Relaxed structures from a DFT study of these cases:
- the reaction O-H* + MoCl5 → O-MoCl4* + HCl at a full inhibitor layer of bis(dimethylamino)dimethylsilane (bound by SiMe2(NMe2)2 + H* → SiC4H12N* + C2H7N; 1.8 per nm²), less one molecule per cell, on amorphous Al2O3 with 7.2 OH per nm²
- the reaction MoCl5 → MoCl4* + Cl* at a full inhibitor layer of bis(dimethylamino)dimethylsilane (bound by SiMe2(NMe2)2 + H* → SiC4H12N* + C2H7N; 1.8 per nm²), less one molecule per cell, on amorphous Al2O3 with 7.2 OH per nm²
- MoCl5 adsorbed on a full inhibitor layer of bis(dimethylamino)dimethylsilane (bound by SiMe2(NMe2)2 + H* → SiC4H12N* + C2H7N; 1.8 per nm²), less one molecule per cell, on amorphous Al2O3 with 7.2 OH per nm²
- the reaction O-[C4H12NSi]* + MoCl5 → O-MoCl4* + [C4H12NSi]Cl at a full inhibitor layer of bis(dimethylamino)dimethylsilane (bound by SiMe2(NMe2)2 + H* → SiC4H12N* + C2H7N; 1.8 per nm²), less one molecule per cell, on amorphous Al2O3 with 7.2 OH per nm²
- MoCl5 adsorbed on a full inhibitor layer of bis(dimethylamino)dimethylsilane (bound by SiMe2(NMe2)2 + H* → SiC4H12N* + C2H7N; 1.8 per nm²) on amorphous Al2O3 with 7.2 OH per nm²
- the reaction O-[C4H12NSi]* + MoCl5 → O-MoCl4* + [C4H12NSi]Cl at a full inhibitor layer of bis(dimethylamino)dimethylsilane (bound by SiMe2(NMe2)2 + H* → SiC4H12N* + C2H7N; 1.8 per nm²) on amorphous Al2O3 with 7.2 OH per nm²
- the reaction O-H* + MoCl5 → O-MoCl4* + HCl at a full inhibitor layer of bis(dimethylamino)dimethylsilane (bound by SiMe2(NMe2)2 + H* → SiC4H12N* + C2H7N; 1.8 per nm²) on amorphous Al2O3 with 7.2 OH per nm²
- the reaction MoCl5 → MoCl5* (between the inhibitors) at a full inhibitor layer of bis(dimethylamino)dimethylsilane (bound by SiMe2(NMe2)2 + H* → SiC4H12N* + C2H7N; 1.8 per nm²) on amorphous Al2O3 with 7.2 OH per nm²

They can include metastable forms and reference structures, such as a clean host or a free molecule. Learned potentials proposed many of the starting structures, and made any amorphous part.

A slab (Al36C4H25NO61Si), relaxed in r2SCAN+rVV10 with the first 52 atoms held:
128
Lattice="10.3634 0 0 -0.0736 10.699 0 0 0 27.5" pbc="T T F"
H 0.559 4.656 6
H 9.607 0.713 6.199
H 5.632 10.403 6.731
O 0.467 5.129 6.829
O 9.748 10.666 6.761
H 9.216 6.821 7.071
O 5.081 10.394 7.52
H 5.85 3.325 7.611
H 1.074 0.032 7.696
O 8.667 6.339 7.703
O 9.895 2.857 7.856
O 7.309 9.059 7.923
O 7.394 1.112 8.008
O 5.21 2.731 8.013
O 2.407 3.369 8.13
Al 9.449 4.684 8.081
Al 1.776 5.05 8.104
O 2.843 6.349 8.106
Al 8.641 10.293 8.097
O 1.708 0.529 8.281
Al 1.059 2.227 8.485
Al 5.694 1.061 8.626
O 7.882 4.029 8.639
O 9.609 8.793 8.656
Al 8.473 2.212 8.85
Al 5.698 9.097 8.78
Al 8.071 7.672 8.858
O 3.776 9.044 9.201
Al 3.864 3.176 9.336
O 0.419 4.942 9.326
O 9.387 0.712 9.424
Al 3.141 7.388 9.432
O 4.031 1.361 9.509
O 6.329 7.542 9.528
Al 2.936 10.63 9.5
O 5.972 10.427 9.972
Al 6.879 4.149 10.114
O 0.801 2.328 10.245
O 5.134 4.168 10.174
Al 10.305 8.272 10.16
O 1.593 7.613 10.329
O 9.011 7.104 10.36
O 7.605 2.534 10.503
O 2.728 4.054 10.619
Al 0.226 0.58 10.739
O 4.096 6.629 10.674
Al 0.954 4.024 10.781
O 1.936 10.629 10.955
O 7.274 5.504 11.122
Al 5.875 6.843 11.183
O 9.971 9.604 11.252
Al 4.009 4.947 11.604
Al 5.907 10.132 11.65
Al 8.889 5.932 11.695
O 10.05 4.542 11.953
Al 8.032 1.813 12.078
Al 1.983 7.267 12.086
O 9.764 1.338 12.212
O 6.36 8.438 12.186
O 6.972 0.515 12.544
O 4.397 10.525 12.513
O 2.464 5.643 12.563
O 5.234 5.961 12.617
O 0.256 7.428 12.668
Al 2.549 10.375 12.706
O 4.513 3.56 12.772
Al 10.07 9.129 12.895
O 2.73 8.519 13.077
O 7.635 3.104 13.192
O 2.293 1.421 13.323
O 8.604 5.925 13.505
O 0.87 10.208 13.541
Al 0.399 1.192 13.71
Al 3.474 2.59 13.817
Al 6.009 3.307 13.789
Al 9.662 4.354 13.803
Al 7.04 8.506 13.861
O 8.791 8.624 13.96
Al 5.221 0.185 14.111
Al 2.256 5.359 14.309
Al 5.122 6.129 14.32
O 0.283 2.9 14.365
Al 9.943 7.032 14.443
O 5.037 1.892 14.503
O 0.534 5.503 14.531
H 1.237 3.247 14.67
O 2.598 3.733 14.789
O 6.48 7.139 14.8
O 6.549 9.985 14.773
O 9.403 0.888 14.933
O 6.041 4.702 14.914
O 3.489 6.563 14.861
O 3.721 10.024 14.931
Al 2.827 8.322 14.968
Al 7.633 5.623 15.087
O 0.965 8.019 15.191
O 8.655 4.143 15.344
Al 7.987 10.664 15.627
Al 9.182 2.509 15.83
O 8.842 6.748 15.938
H 3.562 10.419 15.865
H 0.895 8.024 16.154
O 7.607 1.599 16.326
H 8.518 7.597 16.306
O 2.935 8.357 16.757
O 8.288 9.425 16.805
H 5.386 1.084 17.077
H 7.133 1.786 17.135
H 3.378 2.261 17.07
O 10.11 2.486 17.285
H 0.49 10.217 17.313
H 1.846 1.462 17.437
N 3.552 0.203 17.462
H 8.936 9.597 17.492
H 5.415 10.056 17.461
H 0.159 3.301 17.571
C 4.986 0.293 17.716
C 2.904 1.495 17.693
Si 2.716 9.386 17.968
C 0.902 9.758 18.217
H 0.366 8.825 18.423
H 2.993 1.818 18.741
H 5.214 0.538 18.763
H 0.714 10.445 19.045
H 4.543 8.498 19.383
C 3.491 8.749 19.535
H 2.984 7.84 19.867
H 3.43 9.479 20.346

A slab (Al36C4Cl5H25MoNO61Si, net moment 1 μB), relaxed in r2SCAN+rVV10 with the first 52 atoms held:
134
Lattice="10.3634 0 0 -0.0736 10.699 0 0 0 27.5" pbc="T T F"
H 0.559 4.656 6
H 9.607 0.713 6.199
H 5.632 10.403 6.731
O 0.467 5.129 6.829
O 9.748 10.666 6.761
H 9.216 6.821 7.071
O 5.081 10.394 7.52
H 5.85 3.325 7.611
H 1.074 0.032 7.696
O 8.667 6.339 7.703
O 9.895 2.857 7.856
O 7.309 9.059 7.923
O 7.394 1.112 8.008
O 5.21 2.731 8.013
O 2.407 3.369 8.13
Al 9.449 4.684 8.081
Al 1.776 5.05 8.104
O 2.843 6.349 8.106
Al 8.641 10.293 8.097
O 1.708 0.529 8.281
Al 1.059 2.227 8.485
Al 5.694 1.061 8.626
O 7.882 4.029 8.639
O 9.609 8.793 8.656
Al 8.473 2.212 8.85
Al 5.698 9.097 8.78
Al 8.071 7.672 8.858
O 3.776 9.044 9.201
Al 3.864 3.176 9.336
O 0.419 4.942 9.326
O 9.387 0.712 9.424
Al 3.141 7.388 9.432
O 4.031 1.361 9.509
O 6.329 7.542 9.528
Al 2.936 10.63 9.5
O 5.972 10.427 9.972
Al 6.879 4.149 10.114
O 0.801 2.328 10.245
O 5.134 4.168 10.174
Al 10.305 8.272 10.16
O 1.593 7.613 10.329
O 9.011 7.104 10.36
O 7.605 2.534 10.503
O 2.728 4.054 10.619
Al 0.226 0.58 10.739
O 4.096 6.629 10.674
Al 0.954 4.024 10.781
O 1.936 10.629 10.955
O 7.274 5.504 11.122
Al 5.875 6.843 11.183
O 9.971 9.604 11.252
Al 4.009 4.947 11.604
Al 8.882 5.93 11.696
Al 5.927 10.131 11.67
O 10.056 4.554 11.948
Al 8.065 1.796 12.062
Al 1.985 7.273 12.094
O 9.802 1.34 12.211
O 6.354 8.423 12.188
O 7.115 0.426 12.483
O 2.47 5.653 12.563
O 5.227 5.95 12.613
O 4.415 10.484 12.616
O 4.553 3.527 12.728
O 0.278 7.458 12.702
Al 2.528 10.364 12.684
Al 10.049 9.145 12.895
O 2.73 8.532 13.107
O 7.646 3.07 13.182
O 2.318 1.374 13.329
O 8.614 5.938 13.5
O 0.865 10.196 13.555
Al 0.404 1.19 13.721
Al 3.503 2.561 13.747
Al 6.029 3.287 13.774
Al 9.679 4.375 13.8
Al 7.047 8.517 13.861
O 8.796 8.639 13.978
Al 5.139 0.112 14.251
O 0.297 2.912 14.32
Al 2.263 5.353 14.312
Al 5.139 6.123 14.317
O 5.043 1.853 14.477
O 0.547 5.524 14.53
Al 9.951 7.053 14.466
H 1.263 3.247 14.606
O 2.61 3.707 14.676
O 3.499 6.586 14.832
O 6.484 7.142 14.782
O 6.551 9.998 14.79
O 6.048 4.688 14.89
O 9.43 0.909 14.959
Al 2.802 8.284 14.966
Al 7.633 5.631 15.095
O 3.717 9.908 15.177
O 8.659 4.151 15.319
O 1.002 8.018 15.314
Al 8.013 10.674 15.641
Al 9.2 2.539 15.83
O 8.838 6.751 15.924
H 3.598 10.28 16.125
O 7.631 1.617 16.339
H 8.529 7.579 16.348
H 0.866 7.847 16.269
H 4.307 2.116 16.508
O 8.332 9.425 16.791
O 2.994 8.056 16.943
H 5.768 0.285 17.102
H 7.085 1.845 17.092
H 2.635 2.126 17.082
O 10.212 2.634 17.225
H 0.875 9.913 17.213
C 3.663 1.866 17.348
Cl 2.647 4.914 17.305
H 0.131 3.509 17.504
H 9.011 9.545 17.457
N 3.762 0.419 17.654
H 0.476 0.803 17.877
C 5.148 0.053 17.969
C 0.821 10.517 18.118
H 3.964 2.486 18.2
Cl 5.326 6.676 18.188
H 5.17 9.684 18.151
Mo 2.981 6.928 18.293
Cl 0.6 7.152 18.456
H 5.547 0.6 18.835
H 0.176 10.018 18.845
Si 2.541 0.093 18.879
H 2.043 2.293 19.847
Cl 3.169 9.075 19.88
C 2.486 1.367 20.22
Cl 3.012 6.046 20.466
H 3.473 1.597 20.626
H 1.863 1.008 21.041

A slab (Al36Cl4H13MoO61, net moment 1 μB), relaxed in r2SCAN+rVV10 with the first 52 atoms held:
115
Lattice="10.3634 0 0 -0.0736 10.699 0 0 0 27.5" pbc="T T F"
H 0.559 4.656 6
H 9.607 0.713 6.199
H 5.632 10.403 6.731
O 0.467 5.129 6.829
O 9.748 10.666 6.761
H 9.216 6.821 7.071
O 5.081 10.394 7.52
H 5.85 3.325 7.611
H 1.074 0.032 7.696
O 8.667 6.339 7.703
O 9.895 2.857 7.856
O 7.309 9.059 7.923
O 7.394 1.112 8.008
O 5.21 2.731 8.013
O 2.407 3.369 8.13
Al 9.449 4.684 8.081
Al 1.776 5.05 8.104
O 2.843 6.349 8.106
Al 8.641 10.293 8.097
O 1.708 0.529 8.281
Al 1.059 2.227 8.485
Al 5.694 1.061 8.626
O 7.882 4.029 8.639
O 9.609 8.793 8.656
Al 8.473 2.212 8.85
Al 5.698 9.097 8.78
Al 8.071 7.672 8.858
O 3.776 9.044 9.201
Al 3.864 3.176 9.336
O 0.419 4.942 9.326
O 9.387 0.712 9.424
Al 3.141 7.388 9.432
O 4.031 1.361 9.509
O 6.329 7.542 9.528
Al 2.936 10.63 9.5
O 5.972 10.427 9.972
Al 6.879 4.149 10.114
O 0.801 2.328 10.245
O 5.134 4.168 10.174
Al 10.305 8.272 10.16
O 1.593 7.613 10.329
O 9.011 7.104 10.36
O 7.605 2.534 10.503
O 2.728 4.054 10.619
Al 0.226 0.58 10.739
O 4.096 6.629 10.674
Al 0.954 4.024 10.781
O 1.936 10.629 10.955
O 7.274 5.504 11.122
Al 5.875 6.843 11.183
O 9.971 9.604 11.252
Al 4.009 4.947 11.604
Al 5.888 10.111 11.639
Al 8.885 5.929 11.706
O 10.062 4.557 11.951
Al 8.015 1.819 12.092
Al 1.996 7.262 12.076
O 9.741 1.315 12.214
O 6.388 8.454 12.197
O 4.394 10.526 12.514
O 6.874 0.556 12.581
O 2.485 5.652 12.574
O 5.233 5.978 12.622
O 0.299 7.449 12.691
Al 2.554 10.416 12.675
O 4.53 3.564 12.759
Al 10.102 9.14 12.896
O 2.747 8.549 13.033
O 7.63 3.118 13.179
O 2.321 1.427 13.32
O 8.63 5.939 13.514
O 0.891 10.229 13.541
Al 0.396 1.212 13.722
Al 3.505 2.591 13.822
Al 6.02 3.342 13.788
Al 9.696 4.384 13.821
Al 7.089 8.518 13.884
Al 5.401 0.254 14.015
O 8.839 8.632 13.968
O 0.322 2.929 14.31
Al 2.283 5.361 14.329
Al 5.157 6.147 14.333
O 5.074 1.907 14.496
O 0.567 5.535 14.539
Al 9.985 7.064 14.476
H 1.26 3.255 14.644
O 2.644 3.743 14.779
O 3.511 6.607 14.847
O 6.511 7.156 14.796
Al 2.861 8.334 14.848
O 6.638 10.006 14.799
O 9.404 0.938 14.937
O 6.067 4.722 14.909
O 3.884 9.931 14.944
Al 7.659 5.642 15.119
O 1.061 8.062 15.246
O 8.672 4.144 15.341
Al 8.061 10.665 15.699
Al 9.183 2.527 15.886
O 8.88 6.759 15.935
H 3.907 10.154 15.884
H 0.881 8.139 16.204
O 7.623 1.575 16.397
H 8.6 7.59 16.378
O 3.166 8.388 16.774
O 8.478 9.4 16.796
H 7.092 1.764 17.172
O 10.209 2.48 17.248
H 9.055 9.55 17.548
H 0.227 3.268 17.634
Cl 2.374 5.164 17.765
Cl 5.272 6.525 17.981
Mo 3.071 7.309 18.122
Cl 0.775 7.851 18.471
Cl 3.532 8.188 20.151
